Relaxed surfaces of AuPt3 (P-3m1)

Miller indices refer to the conventional cell with roughly a = 2.8 Å, c = 27.7 Å. A slab's termination, or an adsorbate's site, needn't be the most stable one. Unless it was free, the lattice is the bulk crystal's, which may come from another functional.

A (0001) slab (3 Au and 9 Pt atoms, net moment 2.8 μB), relaxed in r2SCAN with the first 8 atoms held:
12
Lattice="2.8071 0 0 -1.4036 2.431 0 0 0 39.5514" pbc="T T F"
Pt 0 0 11.772
Pt 0 1.621 14.027
Pt 1.404 0.81 16.278
Pt 0 0 18.532
Pt 0 1.621 20.785
Pt 1.404 0.81 23.036
Pt 0 0 25.292
Pt 0 1.621 27.569
Au 0 1.621 7.091
Pt 1.404 0.81 9.501
Au 1.404 0.81 29.945
Au 0 0 32.489

A (0001) slab with H added as an adsorbate (21 Au, 1 H and 63 Pt atoms), relaxed in r2SCAN with the first 42 atoms held:
85
Lattice="-1.4036 7.2931 0 -7.0178 2.431 0 0 0 39.5514" pbc="T T F"
Au 0 0 5.812
Au -4.211 2.431 5.812
Au -1.404 2.431 5.812
Au -5.614 4.862 5.812
Au -2.807 4.862 5.812
Au -7.018 7.293 5.812
Au -4.211 7.293 5.812
Au -1.404 0.81 8.357
Au -5.614 3.241 8.357
Au -2.807 3.241 8.357
Au -7.018 5.672 8.357
Au -4.211 5.672 8.357
Au -1.404 5.672 8.357
Au -5.614 8.103 8.357
Pt -2.807 1.621 10.733
Pt -7.018 4.052 10.733
Pt -4.211 4.052 10.733
Pt -1.404 4.052 10.733
Pt -5.614 6.483 10.733
Pt -2.807 6.483 10.733
Pt -7.018 8.914 10.733
Pt 0 0 13.01
Pt -4.211 2.431 13.01
Pt -1.404 2.431 13.01
Pt -5.614 4.862 13.01
Pt -2.807 4.862 13.01
Pt -7.018 7.293 13.01
Pt -4.211 7.293 13.01
Pt -1.404 0.81 15.265
Pt -5.614 3.241 15.265
Pt -2.807 3.241 15.265
Pt -7.018 5.672 15.265
Pt -4.211 5.672 15.265
Pt -1.404 5.672 15.265
Pt -5.614 8.103 15.265
Pt -2.807 1.621 17.516
Pt -7.018 4.052 17.516
Pt -4.211 4.052 17.516
Pt -1.404 4.052 17.516
Pt -5.614 6.483 17.516
Pt -2.807 6.483 17.516
Pt -7.018 8.914 17.516
Pt 0 0 19.772
Pt -4.21 2.43 19.771
Pt -1.403 2.432 19.771
Pt -5.614 4.863 19.769
Pt -2.808 4.862 19.771
Pt -7.017 7.293 19.769
Pt -4.211 7.293 19.769
Pt -1.406 0.809 22.023
Pt -5.615 3.244 22.023
Pt -2.807 3.241 22.023
Pt -7.017 5.672 22.027
Pt -4.211 5.673 22.027
Pt -1.401 5.671 22.023
Pt -5.615 8.103 22.027
Pt -2.804 1.619 24.271
Pt -4.213 4.05 24.271
Pt -7.018 4.051 24.273
Pt -1.404 4.055 24.271
Pt -5.614 6.483 24.278
Pt -2.806 6.483 24.273
Pt -7.019 8.914 24.273
Pt 0 0 26.517
Pt -4.208 2.425 26.518
Pt -1.399 2.437 26.518
Pt -5.61 4.866 26.533
Pt -2.814 4.863 26.518
Pt -7.016 7.287 26.533
Pt -4.217 7.295 26.533
Pt -1.4 0.809 28.791
Pt -5.617 3.239 28.791
Pt -2.807 3.241 28.791
Pt -7.015 5.657 28.82
Pt -4.199 5.683 28.82
Pt -1.404 5.676 28.791
Pt -5.629 8.108 28.82
Au -2.807 1.623 31.183
Au -7.02 4.08 31.244
Au -4.209 4.051 31.183
Au -1.405 4.05 31.183
Au -5.614 6.483 31.215
Au -2.83 6.467 31.244
Au -6.993 8.902 31.244
H 0 0 32.145

A (0001) slab with H added as an adsorbate (21 Au, 1 H and 63 Pt atoms), relaxed in r2SCAN with the first 42 atoms held:
85
Lattice="-1.4036 7.2931 0 -7.0178 2.431 0 0 0 39.5514" pbc="T T F"
Au 0 0 5.812
Au -4.211 2.431 5.812
Au -1.404 2.431 5.812
Au -5.614 4.862 5.812
Au -2.807 4.862 5.812
Au -7.018 7.293 5.812
Au -4.211 7.293 5.812
Au -1.404 0.81 8.357
Au -5.614 3.241 8.357
Au -2.807 3.241 8.357
Au -7.018 5.672 8.357
Au -4.211 5.672 8.357
Au -1.404 5.672 8.357
Au -5.614 8.103 8.357
Pt -2.807 1.621 10.733
Pt -7.018 4.052 10.733
Pt -4.211 4.052 10.733
Pt -1.404 4.052 10.733
Pt -5.614 6.483 10.733
Pt -2.807 6.483 10.733
Pt -7.018 8.914 10.733
Pt 0 0 13.01
Pt -4.211 2.431 13.01
Pt -1.404 2.431 13.01
Pt -5.614 4.862 13.01
Pt -2.807 4.862 13.01
Pt -7.018 7.293 13.01
Pt -4.211 7.293 13.01
Pt -1.404 0.81 15.265
Pt -5.614 3.241 15.265
Pt -2.807 3.241 15.265
Pt -7.018 5.672 15.265
Pt -4.211 5.672 15.265
Pt -1.404 5.672 15.265
Pt -5.614 8.103 15.265
Pt -2.807 1.621 17.516
Pt -7.018 4.052 17.516
Pt -4.211 4.052 17.516
Pt -1.404 4.052 17.516
Pt -5.614 6.483 17.516
Pt -2.807 6.483 17.516
Pt -7.018 8.914 17.516
Pt -0.002 0 19.772
Pt -4.21 2.43 19.77
Pt -1.403 2.432 19.772
Pt -5.613 4.861 19.772
Pt -2.807 4.862 19.774
Pt -7.017 7.295 19.77
Pt -4.212 7.293 19.77
Pt -1.4 0.808 22.026
Pt -5.614 3.245 22.026
Pt -2.809 3.241 22.029
Pt -7.022 5.671 22.026
Pt -4.21 5.674 22.029
Pt -1.402 5.671 22.029
Pt -5.614 8.103 22.028
Pt -2.802 1.617 24.272
Pt -4.21 4.049 24.28
Pt -7.018 4.052 24.287
Pt -1.402 4.054 24.28
Pt -5.619 6.48 24.272
Pt -2.81 6.483 24.28
Pt -7.017 8.92 24.272
Pt -4.216 2.431 26.526
Pt -1.408 2.431 26.533
Pt -5.612 4.866 26.533
Pt -2.807 4.862 26.525
Pt -7.015 7.289 26.526
Pt -4.208 7.298 26.526
Pt -8.419 9.72 26.533
Pt -1.391 0.817 28.818
Pt -5.626 3.249 28.818
Pt -2.81 3.241 28.8
Pt -7.019 5.658 28.818
Pt -4.21 5.676 28.8
Pt -1.401 5.67 28.8
Pt -5.614 8.103 28.792
Au -2.817 1.622 31.2
Au -4.202 4.05 31.2
Au -1.407 4.06 31.2
Au -5.608 6.491 31.2
Au -2.812 6.476 31.2
Au -7.014 8.904 31.2
Au -7.018 4.052 31.274
H -7.018 4.052 32.852

A (0001) slab with H added as an adsorbate (21 Au, 1 H and 63 Pt atoms), relaxed in r2SCAN with the first 42 atoms held:
85
Lattice="-1.4036 7.2931 0 -7.0178 2.431 0 0 0 39.5514" pbc="T T F"
Au 0 0 5.812
Au -4.211 2.431 5.812
Au -1.404 2.431 5.812
Au -5.614 4.862 5.812
Au -2.807 4.862 5.812
Au -7.018 7.293 5.812
Au -4.211 7.293 5.812
Au -1.404 0.81 8.357
Au -5.614 3.241 8.357
Au -2.807 3.241 8.357
Au -7.018 5.672 8.357
Au -4.211 5.672 8.357
Au -1.404 5.672 8.357
Au -5.614 8.103 8.357
Pt -2.807 1.621 10.733
Pt -7.018 4.052 10.733
Pt -4.211 4.052 10.733
Pt -1.404 4.052 10.733
Pt -5.614 6.483 10.733
Pt -2.807 6.483 10.733
Pt -7.018 8.914 10.733
Pt 0 0 13.01
Pt -4.211 2.431 13.01
Pt -1.404 2.431 13.01
Pt -5.614 4.862 13.01
Pt -2.807 4.862 13.01
Pt -7.018 7.293 13.01
Pt -4.211 7.293 13.01
Pt -1.404 0.81 15.265
Pt -5.614 3.241 15.265
Pt -2.807 3.241 15.265
Pt -7.018 5.672 15.265
Pt -4.211 5.672 15.265
Pt -1.404 5.672 15.265
Pt -5.614 8.103 15.265
Pt -2.807 1.621 17.516
Pt -7.018 4.052 17.516
Pt -4.211 4.052 17.516
Pt -1.404 4.052 17.516
Pt -5.614 6.483 17.516
Pt -2.807 6.483 17.516
Pt -7.018 8.914 17.516
Pt -4.21 2.431 19.771
Pt -1.403 2.432 19.771
Pt -5.615 4.862 19.771
Pt -2.807 4.862 19.771
Pt -7.018 7.293 19.772
Pt -4.212 7.293 19.771
Pt -1.403 7.292 19.771
Pt -1.404 0.81 22.019
Pt -5.615 3.242 22.025
Pt -2.807 3.241 22.025
Pt -7.017 5.673 22.03
Pt -4.21 5.672 22.025
Pt -1.403 5.671 22.03
Pt -5.615 8.104 22.03
Pt -2.804 1.622 24.274
Pt -7.018 4.048 24.274
Pt -4.211 4.052 24.277
Pt -1.405 4.054 24.279
Pt -5.615 6.48 24.279
Pt -2.81 6.485 24.274
Pt -7.015 8.914 24.279
Pt -4.209 2.432 26.529
Pt -1.402 2.438 26.519
Pt -5.614 4.86 26.529
Pt -2.809 4.863 26.529
Pt -7.018 7.293 26.536
Pt -4.218 7.291 26.519
Pt -8.416 9.719 26.519
Pt -1.404 0.81 28.77
Pt -5.624 3.246 28.809
Pt -2.806 3.231 28.809
Pt -7.018 5.664 28.809
Pt -4.202 5.678 28.809
Pt -1.41 5.677 28.809
Pt -5.607 8.107 28.809
Au -4.211 4.052 31.187
Au -1.408 4.068 31.195
Au -5.626 6.471 31.195
Au -7.002 8.91 31.195
Au -2.817 1.627 31.259
Au -7.008 4.057 31.259
Au -2.808 6.471 31.259
H -1.404 0.81 32.21

A (0001) slab with S added as an adsorbate (21 Au, 63 Pt and 1 S atoms), relaxed in r2SCAN with the first 42 atoms held:
85
Lattice="-1.4036 7.2931 0 -7.0178 2.431 0 0 0 39.5514" pbc="T T F"
Au 0 0 5.812
Au -4.211 2.431 5.812
Au -1.404 2.431 5.812
Au -5.614 4.862 5.812
Au -2.807 4.862 5.812
Au -7.018 7.293 5.812
Au -4.211 7.293 5.812
Au -1.404 0.81 8.357
Au -5.614 3.241 8.357
Au -2.807 3.241 8.357
Au -7.018 5.672 8.357
Au -4.211 5.672 8.357
Au -1.404 5.672 8.357
Au -5.614 8.103 8.357
Pt -2.807 1.621 10.733
Pt -7.018 4.052 10.733
Pt -4.211 4.052 10.733
Pt -1.404 4.052 10.733
Pt -5.614 6.483 10.733
Pt -2.807 6.483 10.733
Pt -7.018 8.914 10.733
Pt 0 0 13.01
Pt -4.211 2.431 13.01
Pt -1.404 2.431 13.01
Pt -5.614 4.862 13.01
Pt -2.807 4.862 13.01
Pt -7.018 7.293 13.01
Pt -4.211 7.293 13.01
Pt -1.404 0.81 15.265
Pt -5.614 3.241 15.265
Pt -2.807 3.241 15.265
Pt -7.018 5.672 15.265
Pt -4.211 5.672 15.265
Pt -1.404 5.672 15.265
Pt -5.614 8.103 15.265
Pt -2.807 1.621 17.516
Pt -7.018 4.052 17.516
Pt -4.211 4.052 17.516
Pt -1.404 4.052 17.516
Pt -5.614 6.483 17.516
Pt -2.807 6.483 17.516
Pt -7.018 8.914 17.516
Pt 0 0 19.77
Pt -4.21 2.429 19.77
Pt -1.402 2.433 19.77
Pt -5.614 4.863 19.774
Pt -2.81 4.862 19.77
Pt -7.017 7.292 19.774
Pt -4.212 7.293 19.774
Pt -1.406 0.809 22.021
Pt -5.614 3.244 22.021
Pt -2.807 3.241 22.024
Pt -7.016 5.674 22.035
Pt -4.213 5.673 22.035
Pt -1.401 5.671 22.021
Pt -5.614 8.101 22.035
Pt -2.802 1.618 24.277
Pt -4.215 4.048 24.277
Pt -7.019 4.052 24.271
Pt -1.404 4.057 24.277
Pt -5.614 6.483 24.303
Pt -2.807 6.481 24.271
Pt -7.017 8.915 24.271
Pt 0 0 26.502
Pt -4.207 2.417 26.523
Pt -1.393 2.441 26.523
Pt -2.821 4.866 26.523
Pt -5.608 4.868 26.551
Pt -7.016 7.285 26.551
Pt -4.218 7.295 26.551
Pt -1.394 0.808 28.779
Pt -5.621 3.235 28.779
Pt -2.807 3.241 28.777
Pt -1.406 5.681 28.779
Pt -7.007 5.646 28.851
Pt -4.194 5.695 28.851
Pt -5.642 8.107 28.851
Au -2.773 1.63 31.161
Au -4.22 4.017 31.161
Au -7.018 4.146 31.228
Au -1.429 4.077 31.161
Au -2.888 6.435 31.228
Au -6.936 8.867 31.228
Au -5.614 6.483 31.258
S 0 0 32.901

A (0001) slab with S added as an adsorbate (21 Au, 63 Pt and 1 S atoms), relaxed in r2SCAN with the first 42 atoms held:
85
Lattice="-1.4036 7.2931 0 -7.0178 2.431 0 0 0 39.5514" pbc="T T F"
Au 0 0 5.812
Au -4.211 2.431 5.812
Au -1.404 2.431 5.812
Au -5.614 4.862 5.812
Au -2.807 4.862 5.812
Au -7.018 7.293 5.812
Au -4.211 7.293 5.812
Au -1.404 0.81 8.357
Au -5.614 3.241 8.357
Au -2.807 3.241 8.357
Au -7.018 5.672 8.357
Au -4.211 5.672 8.357
Au -1.404 5.672 8.357
Au -5.614 8.103 8.357
Pt -2.807 1.621 10.733
Pt -7.018 4.052 10.733
Pt -4.211 4.052 10.733
Pt -1.404 4.052 10.733
Pt -5.614 6.483 10.733
Pt -2.807 6.483 10.733
Pt -7.018 8.914 10.733
Pt 0 0 13.01
Pt -4.211 2.431 13.01
Pt -1.404 2.431 13.01
Pt -5.614 4.862 13.01
Pt -2.807 4.862 13.01
Pt -7.018 7.293 13.01
Pt -4.211 7.293 13.01
Pt -1.404 0.81 15.265
Pt -5.614 3.241 15.265
Pt -2.807 3.241 15.265
Pt -7.018 5.672 15.265
Pt -4.211 5.672 15.265
Pt -1.404 5.672 15.265
Pt -5.614 8.103 15.265
Pt -2.807 1.621 17.516
Pt -7.018 4.052 17.516
Pt -4.211 4.052 17.516
Pt -1.404 4.052 17.516
Pt -5.614 6.483 17.516
Pt -2.807 6.483 17.516
Pt -7.018 8.914 17.516
Pt -7.017 2.431 19.771
Pt -4.21 2.43 19.774
Pt -1.404 2.432 19.771
Pt -5.615 4.862 19.774
Pt -2.807 4.863 19.774
Pt -7.018 7.293 19.773
Pt -4.211 7.292 19.771
Pt -1.404 0.81 22.022
Pt -5.615 3.243 22.03
Pt -2.808 3.24 22.03
Pt -7.018 5.673 22.032
Pt -4.209 5.672 22.03
Pt -1.403 5.672 22.032
Pt -5.615 8.103 22.032
Pt -2.804 1.621 24.279
Pt -7.019 4.049 24.279
Pt -4.211 4.052 24.281
Pt -1.403 4.051 24.281
Pt -5.613 6.483 24.281
Pt -2.809 6.486 24.279
Pt -7.019 8.914 24.281
Pt -4.216 2.432 26.531
Pt -1.4 2.436 26.53
Pt -5.61 4.866 26.531
Pt -2.806 4.857 26.531
Pt -7.018 7.293 26.541
Pt -4.217 7.294 26.53
Pt -8.419 9.718 26.53
Pt -1.404 0.81 28.796
Pt -2.811 3.218 28.809
Pt -5.633 3.256 28.809
Pt -7.008 5.659 28.809
Pt -4.189 5.681 28.809
Pt -1.42 5.671 28.809
Pt -5.608 8.118 28.809
Au -4.211 4.052 31.155
Au -1.394 4.053 31.173
Au -5.62 6.491 31.173
Au -7.022 8.905 31.173
Au -2.853 1.649 31.274
Au -6.97 4.078 31.274
Au -2.808 6.429 31.274
S -1.404 0.81 33.009
